Relaxed structures from a DFT study of an adatom of H on free-standing monolayer MoS2 (2H) under 2% biaxial tension

They can include metastable forms and reference structures, such as a clean host or a free molecule. Learned potentials proposed many of the starting structures, and made any amorphous part.

A slab (HMo36S72, net moment 1 μB), relaxed in rev-vdW-DF2:
109
Lattice="19.4005 0 0 -9.7003 16.8013 0 0 0 19" pbc="T T F"
S -0.003 1.849 7.416
S 3.238 1.891 7.36
S 6.473 1.87 7.368
S 9.706 1.868 7.372
S 12.938 1.868 7.38
S 16.171 1.866 7.394
S -1.616 4.66 7.394
S 1.612 4.661 7.389
S 4.852 4.678 7.37
S 8.087 4.672 7.372
S 11.321 4.669 7.378
S 14.553 4.667 7.386
S -3.234 7.467 7.388
S -0.003 7.464 7.386
S 3.23 7.468 7.378
S 6.467 7.471 7.375
S 9.703 7.471 7.38
S 12.935 7.47 7.386
S -4.856 10.272 7.394
S -1.621 10.266 7.386
S 1.614 10.266 7.38
S 4.849 10.268 7.379
S 8.083 10.268 7.384
S 11.319 10.271 7.394
S -6.483 13.074 7.416
S -3.241 13.067 7.389
S -0.002 13.065 7.378
S 3.233 13.066 7.379
S 6.467 13.068 7.387
S 9.705 13.07 7.41
S -4.827 15.859 7.36
S -1.607 15.864 7.37
S 1.62 15.866 7.375
S 4.851 15.868 7.384
S 8.088 15.871 7.41
S -8.09 15.864 7.457
Mo 3.287 0.031 8.876
Mo 6.481 0 8.915
Mo 9.704 0 8.92
Mo 12.931 -0.001 8.927
Mo 16.155 0 8.942
Mo 1.621 2.797 8.942
Mo 4.857 2.813 8.915
Mo 8.089 2.803 8.916
Mo 11.318 2.801 8.923
Mo 14.549 2.801 8.934
Mo 17.782 2.799 8.95
Mo -3.234 5.6 8.936
Mo 0 5.601 8.937
Mo 3.235 5.602 8.926
Mo 6.469 5.604 8.92
Mo 9.701 5.601 8.923
Mo 12.934 5.601 8.93
Mo -4.851 8.4 8.936
Mo -1.617 8.401 8.935
Mo 1.616 8.4 8.929
Mo 4.849 8.4 8.925
Mo 8.081 8.399 8.927
Mo 11.316 8.399 8.934
Mo -3.233 11.201 8.937
Mo -0.001 11.2 8.929
Mo 3.231 11.2 8.926
Mo 6.462 11.198 8.931
Mo 9.694 11.191 8.942
Mo 12.931 11.2 8.95
Mo -4.851 14.006 8.942
Mo -1.614 14.002 8.926
Mo 1.616 14 8.925
Mo 4.845 13.999 8.931
Mo 8.072 13.995 8.947
Mo 11.3 13.984 8.99
Mo 9.677 16.795 8.99
S 0.001 1.886 10.505
S 3.252 1.865 10.465
S 6.473 1.87 10.459
S 9.7 1.868 10.467
S 12.928 1.866 10.475
S 16.156 1.869 10.49
S -1.618 4.673 10.488
S 1.624 4.67 10.481
S 4.856 4.671 10.47
S 8.084 4.666 10.467
S 11.314 4.666 10.473
S 14.547 4.668 10.481
S -3.233 7.467 10.483
S 0.002 7.469 10.481
S 3.234 7.467 10.474
S 6.465 7.465 10.472
S 9.697 7.463 10.475
S 12.932 7.464 10.481
S -4.846 10.264 10.488
S -1.614 10.268 10.481
S 1.616 10.267 10.476
S 4.845 10.264 10.475
S 8.072 10.256 10.481
S 11.313 10.257 10.49
S 9.673 13.037 10.503
S -6.45 13.059 10.505
S -3.227 13.072 10.481
S 0 13.069 10.474
S 3.227 13.065 10.475
S 6.451 13.059 10.485
S -4.842 15.885 10.465
S -1.61 15.871 10.47
S 1.613 15.867 10.472
S 4.834 15.864 10.481
S 8.043 15.86 10.503
S -8.206 15.797 10.648
H 10.33 15.298 11.64

A slab (HMo36S72, charge -1), relaxed in rev-vdW-DF2:
109
Lattice="19.4005 0 0 -9.7003 16.8013 0 0 0 19" pbc="T T F"
S 3.233 1.909 7.348
S -4.814 15.847 7.348
S 0.001 1.836 7.444
S 6.475 1.872 7.374
S 9.708 1.866 7.39
S 12.941 1.866 7.406
S 16.178 1.863 7.42
S -1.612 4.653 7.422
S 1.611 4.668 7.402
S 4.85 4.683 7.382
S 8.087 4.675 7.39
S 11.322 4.67 7.402
S 14.556 4.666 7.413
S -3.234 7.467 7.415
S -0.004 7.466 7.41
S 3.228 7.473 7.398
S 6.465 7.473 7.397
S 9.703 7.475 7.405
S 12.936 7.474 7.413
S -4.86 10.279 7.422
S -1.62 10.265 7.41
S 1.614 10.266 7.402
S 4.847 10.269 7.402
S 8.081 10.271 7.408
S 11.318 10.279 7.42
S -6.493 13.085 7.444
S -3.236 13.063 7.402
S 0.002 13.061 7.398
S 3.233 13.065 7.402
S 6.466 13.068 7.413
S 9.707 13.082 7.446
S -1.603 15.86 7.382
S 1.621 15.864 7.397
S 4.852 15.864 7.408
S 8.099 15.867 7.446
S -8.112 15.852 7.454
Mo 3.278 0.026 8.818
Mo 1.636 2.802 8.947
Mo 4.851 2.81 8.915
Mo 8.086 2.802 8.928
Mo 11.318 2.8 8.945
Mo 3.234 5.605 8.941
Mo 6.465 5.603 8.938
Mo 9.7 5.603 8.945
Mo 4.846 8.401 8.946
Mo 3.229 11.199 8.949
Mo -4.839 14.018 8.947
Mo -1.613 13.999 8.941
Mo 1.615 13.998 8.946
Mo -3.225 16.797 8.915
Mo 0.001 16.799 8.938
Mo 14.553 2.797 8.959
Mo 17.785 2.79 8.977
Mo -3.23 5.599 8.962
Mo 0.005 5.602 8.958
Mo 12.935 5.602 8.955
Mo -4.85 8.404 8.962
Mo -1.615 8.402 8.96
Mo 1.616 8.402 8.951
Mo 8.078 8.4 8.95
Mo 11.315 8.405 8.959
Mo -3.23 11.205 8.958
Mo 0.001 11.2 8.951
Mo 6.458 11.198 8.956
Mo 9.69 11.191 8.965
Mo 12.926 11.208 8.977
Mo 4.843 13.996 8.956
Mo 8.065 13.991 8.979
Mo 11.289 14.015 9.038
Mo 3.23 16.797 8.95
Mo 6.453 16.797 8.966
Mo 9.698 16.771 9.038
S 3.246 1.824 10.455
S 0.02 1.886 10.526
S 6.462 1.864 10.46
S 9.694 1.866 10.483
S 12.928 1.864 10.497
S 16.16 1.863 10.516
S -1.611 4.669 10.51
S 1.631 4.664 10.495
S 4.85 4.66 10.481
S 8.079 4.662 10.483
S 11.313 4.665 10.494
S 14.55 4.666 10.505
S -3.232 7.469 10.507
S 0.004 7.469 10.504
S 3.234 7.465 10.494
S 6.461 7.462 10.492
S 9.694 7.464 10.497
S 12.932 7.467 10.505
S -4.846 10.273 10.51
S -1.613 10.271 10.504
S 1.616 10.267 10.499
S 4.841 10.262 10.498
S 8.068 10.256 10.507
S 11.31 10.264 10.516
S 9.666 13.037 10.534
S -6.441 13.076 10.525
S -3.229 13.082 10.495
S -0.002 13.07 10.494
S 3.224 13.063 10.498
S 6.444 13.055 10.514
S -4.881 15.901 10.455
S -1.623 15.871 10.481
S 1.608 15.866 10.492
S 4.832 15.861 10.507
S 8.04 15.854 10.534
S -8.267 15.762 10.779
H 10.156 15.198 11.652
